Relaxed structures from a DFT study of an interstitial O2 molecule in amorphous In-Ga-Zn oxide (In:Ga:Zn = 2:3:1)

They can include metastable forms and reference structures, such as a clean host or a free molecule. Learned potentials proposed many of the starting structures, and made any amorphous part.

A periodic cell (Ga36In24O104Zn12, charge -2), relaxed in HSE06:
176
Lattice="13.0351 0 0 0 13.0351 0 0 0 13.0351" pbc="T T T"
O 4.314 7.329 0.006
Ga 5.49 3.139 0.095
Ga 8.689 4.153 0.067
O 5.693 9.796 0.144
O 3.541 1.1 0.157
O 11.314 6.919 0.261
Ga 3.716 5.63 0.448
Ga 0.118 6.201 0.546
O 8.773 0.374 1.004
O 12.515 4.389 1.015
Ga 4.104 8.991 1.125
Zn 9.554 6.566 1.234
In 0.229 11.22 1.196
O 3.806 11.907 1.168
O 2.061 5.605 1.301
O 11.81 9.696 1.284
O 8.331 10.432 1.273
Ga 12.047 1.304 1.503
O 0.814 1.758 1.508
O 7.871 7.698 1.47
O 9.522 4.639 1.605
Ga 4.452 0.588 1.805
O 5.449 2.323 1.752
In 6.29 10.909 1.846
O 11.742 12.561 1.77
O 4.805 5.352 1.923
In 9.845 11.811 1.914
Zn 7.367 1.25 2.068
In 1.199 3.757 2.069
O 4.137 10.851 2.095
O 2.598 8.756 2.224
O 6.102 12.859 2.386
In 6.226 6.727 2.457
O 13.019 6.825 2.472
O 5.357 8.581 2.714
O 11.012 2.159 2.771
In 11.133 4.256 2.825
In 11.737 8.384 2.845
Zn 4.596 3.717 2.956
In 1.963 7.032 2.99
In 8.566 9.023 3.034
O 1.15 11.421 3.025
O 2.804 3.035 3.055
O 9.997 7.306 3.1
O 8.086 2.438 3.384
O 10.194 10.25 3.407
O 3.811 0.48 3.567
O 13.021 4.169 3.722
O 9.203 12.85 3.676
O 7.301 5.627 3.77
In 2.685 10.208 3.768
O 7.141 10.508 3.77
Ga 9.626 1.6 3.875
Ga 2.59 1.64 4.207
Zn 7.162 3.751 4.449
O 12.467 9.437 4.409
O 2.36 5.719 4.511
O 0.922 0.979 4.582
Ga 0.532 12.219 4.615
Zn 5.127 12.563 4.604
O 5.242 3.697 4.738
O 10.219 4.744 4.73
Ga 8.125 11.816 4.699
In 8.923 6.351 4.773
Zn 5.634 9.314 4.816
O 8.269 8.34 4.994
O 2.268 8.369 4.968
O 4.259 10.777 4.994
Ga 0.674 5.174 5.057
Ga 11.05 10.52 5.119
O 11.817 12.197 5.149
O 6.857 12.8 5.512
O 10.215 1.939 5.582
O 5.36 7.475 5.7
O 1.673 11.121 5.652
O 12.899 6.624 5.893
O 9.244 10.882 5.873
O 2.799 2.27 5.955
In 0.467 8.798 6.008
In 3.385 6.922 6.053
Zn 0.642 2.153 6.152
Ga 4.158 3.558 6.15
Ga 9.809 3.617 6.223
O 7.977 3.783 6.24
Ga 8.161 9.469 6.448
Zn 11.072 0.419 6.497
O 0.413 4.087 6.526
O 6.451 10.089 6.558
Ga 3.237 11.391 6.693
O 4.526 12.844 6.725
O 3.277 4.983 6.942
O 8.272 6.558 6.857
O 11.653 9.884 6.88
Ga 6.429 6.894 7.106
Ga 6.283 12.658 7.261
O 12.559 1.215 7.359
Ga 12.17 5.802 7.403
O 10.785 4.554 7.528
O 4.925 2.734 7.598
O 3.716 9.956 7.831
In 6.898 3.358 7.942
O 5.807 5.366 7.876
O 9.904 12.714 7.905
O 11.183 7.27 7.994
O 0.983 8.566 7.952
Zn 10.299 10.863 7.968
O 7.032 1.064 8.098
In 3.526 1.293 8.103
Ga 9.395 7.276 8.093
O 9.002 9.155 8.076
O 2.505 12.487 8.112
In 1.721 4.297 8.159
O 3.51 7.259 8.173
Ga 5.511 9.802 8.229
O 9.186 2.551 8.464
O 6.371 8.191 8.473
O 1.73 2.301 8.616
Ga 8.755 0.805 8.679
O 6.324 11.478 8.775
O 0.304 5.624 8.871
Ga 4.315 5.74 8.943
Ga 2.584 8.727 8.944
In 12.217 8.937 8.866
Ga 0.181 1.388 9.027
In 10.594 3.602 9.4
O 3.043 4.591 9.748
O 11.309 10.591 9.701
O 8.838 6.873 9.786
Zn 7.71 8.613 9.819
Ga 2.14 11.86 9.766
O 7.163 3.889 9.916
O 0.569 12.868 9.922
O 1.754 10.101 10.026
O 12.118 2.395 10.079
O 3.875 1.742 10.258
O 4.719 9.393 10.418
O 8.259 0.35 10.471
O 5.13 6.191 10.545
Ga 0.611 6.515 10.5
O 2.07 7.667 10.52
Ga 7.085 11.894 10.456
O 12.179 7.727 10.622
Zn 7.36 2.288 10.936
O 11.065 4.761 10.949
O 7.985 10.32 10.863
Ga 3.042 3.238 11.012
In 7.135 5.643 11.021
Zn 9.921 10.479 11.067
O 3.374 12.15 11.068
In 12.441 11.928 11.247
In 10.392 6.702 11.277
Ga 5.024 7.836 11.357
O 6.902 7.778 11.505
Ga 4.51 0.577 11.584
O 5.758 12.116 11.671
O 1.498 2.574 11.837
Ga 1.623 9.076 11.764
Ga 4.429 10.713 11.778
In 12.532 3.506 11.947
O 0.604 5.345 11.879
O 8.981 2.761 11.951
O 10.552 12.079 11.979
O 5.934 1.735 12.052
O 10.003 8.811 12.076
O 0.023 10.16 12.124
In 9.733 0.896 12.324
O 8.808 5.848 12.326
O 3.955 4.048 12.51
Ga 11.937 8.688 12.731
O 3.092 9.73 12.67
O 11.558 1.825 12.844
In 7.859 9.05 12.802
O 0.766 12.621 12.784
O 6.827 4.365 12.905
O 0.672 7.905 12.937
Ga 1.694 1.13 13.011

A periodic cell (Ga36In24O102Zn12), relaxed in r2SCAN:
174
Lattice="13.0351 0 0 0 13.0351 0 0 0 13.0351" pbc="T T T"
Ga 1.699 1.058 0.036
Ga 8.763 4.182 0.021
O 5.611 9.767 0.024
Ga 5.5 3.232 0.198
O 11.293 6.88 0.228
O 3.544 0.773 0.325
O 6.873 4.453 0.311
Ga 3.629 5.675 0.448
Ga 0.103 6.17 0.54
O 8.804 0.185 0.925
O 12.468 4.351 0.998
Ga 3.882 8.981 0.96
Zn 9.624 6.662 1.225
In 0.252 11.121 1.224
O 1.985 5.582 1.304
O 11.697 9.684 1.292
O 8.242 10.341 1.317
O 7.773 7.632 1.445
Ga 12.026 1.231 1.504
O 0.795 1.683 1.546
O 9.471 4.746 1.607
In 6.202 10.939 1.76
In 9.909 11.65 1.841
O 11.791 12.49 1.844
Ga 4.492 0.968 1.931
O 5.326 2.61 1.91
In 6.742 5.856 1.884
In 1.159 3.695 2.047
O 4.687 5.575 1.982
O 5.992 12.931 2.028
Zn 7.536 1.057 2.055
O 2.36 8.728 2.063
O 12.913 6.778 2.48
O 4.596 9.838 2.478
O 10.969 2.154 2.707
In 11.123 4.267 2.813
In 11.666 8.38 2.898
O 2.796 2.959 3.006
In 1.879 7.017 3.011
O 1.29 11.408 3.004
Zn 4.393 4.026 3.114
O 9.883 7.318 3.127
In 8.424 8.981 3.096
O 8.076 2.358 3.326
O 10.119 10.173 3.446
O 3.795 0.42 3.555
O 9.141 12.81 3.558
O 13.022 4.112 3.729
In 2.799 10.111 3.694
O 7.264 5.478 3.79
O 7.016 10.502 3.793
Ga 9.641 1.545 3.853
Ga 2.572 1.613 4.222
O 12.481 9.505 4.372
Zn 7.115 3.585 4.455
O 2.417 5.648 4.484
O 0.932 0.908 4.601
Ga 0.54 12.139 4.59
O 10.213 4.751 4.7
Ga 8.078 11.831 4.655
O 5.207 3.682 4.783
In 8.84 6.32 4.791
Zn 5.03 12.659 4.777
O 2.302 8.33 4.878
Ga 0.706 5.134 5.046
O 8.165 8.371 5.106
Zn 5.642 9.528 5.104
Ga 11.017 10.534 5.119
O 4.189 10.85 5.087
O 11.803 12.206 5.101
O 6.824 12.858 5.454
O 10.226 1.904 5.556
O 5.355 7.642 5.735
O 1.59 11.014 5.709
O 12.968 6.624 5.848
O 9.219 10.967 5.878
O 2.802 2.244 5.961
In 3.396 6.91 6.042
In 0.537 8.929 5.978
Zn 0.652 2.124 6.133
Ga 4.157 3.517 6.218
Ga 9.824 3.605 6.164
O 7.983 3.716 6.209
Zn 11.111 0.408 6.484
O 0.44 4.054 6.522
Ga 8.159 9.572 6.52
O 6.498 10.387 6.742
Ga 3.171 11.383 6.733
O 4.546 12.811 6.817
O 8.269 6.491 6.862
O 11.651 9.913 6.868
O 3.312 4.976 7.01
Ga 6.434 6.936 7.092
Ga 12.203 5.809 7.343
Ga 6.335 12.463 7.258
O 12.562 1.248 7.37
O 10.801 4.55 7.469
O 4.939 2.732 7.677
In 6.946 3.294 7.948
O 5.873 5.388 7.884
O 11.208 7.271 7.937
O 0.993 8.506 7.914
O 3.68 9.95 7.856
Ga 9.426 7.285 8.014
Zn 10.376 10.914 7.994
O 10.004 12.755 7.973
O 7.062 0.939 8.054
O 9.05 9.179 8.101
O 2.425 12.499 8.1
In 3.604 1.232 8.209
In 1.705 4.251 8.189
O 3.544 7.262 8.166
O 6.434 8.268 8.424
O 9.134 2.574 8.528
Ga 5.429 9.826 8.45
Ga 8.768 0.798 8.682
O 1.805 2.265 8.699
In 12.238 8.927 8.848
O 0.265 5.584 8.873
Ga 4.301 5.685 8.884
Ga 2.564 8.699 8.93
Ga 0.232 1.358 9.022
O 6.2 11.503 8.971
In 10.682 3.592 9.327
O 8.853 6.872 9.71
O 11.341 10.584 9.721
O 3.019 4.603 9.785
Zn 7.788 8.708 9.761
Ga 2.122 11.841 9.765
O 7.04 3.826 9.969
O 1.688 10.088 10.005
O 0.588 12.879 9.982
O 12.184 2.4 10.07
O 4.672 9.358 10.342
O 3.957 1.751 10.365
O 8.257 0.39 10.515
O 5.146 6.158 10.488
Ga 0.615 6.487 10.489
O 2.068 7.661 10.521
O 12.173 7.699 10.6
Ga 7.093 11.932 10.55
In 7.223 5.744 10.695
O 8.002 10.348 10.898
Zn 7.314 2.243 10.979
Ga 3.066 3.249 11.041
O 10.994 4.679 10.996
O 3.46 12.151 10.968
Zn 9.945 10.437 11.062
In 10.396 6.661 11.238
Ga 5.023 7.792 11.293
In 12.439 11.932 11.287
O 6.898 7.808 11.399
Ga 4.554 0.57 11.687
Ga 1.562 9.084 11.734
Ga 4.461 10.7 11.678
O 5.787 12.134 11.815
In 12.546 3.457 11.948
O 0.6 5.311 11.869
O 1.575 2.548 11.953
O 8.898 2.718 12.035
O 9.969 8.76 12.063
O 10.552 11.994 12.055
O 5.941 1.782 12.235
O 8.717 5.835 12.22
O 13.014 10.132 12.15
In 9.734 0.85 12.283
O 3.983 4.098 12.537
O 2.992 9.916 12.633
Ga 11.899 8.666 12.736
O 11.588 1.724 12.808
In 7.822 9.029 12.771
O 0.829 12.529 12.808
O 4.179 7.373 12.938
O 0.641 7.879 12.921
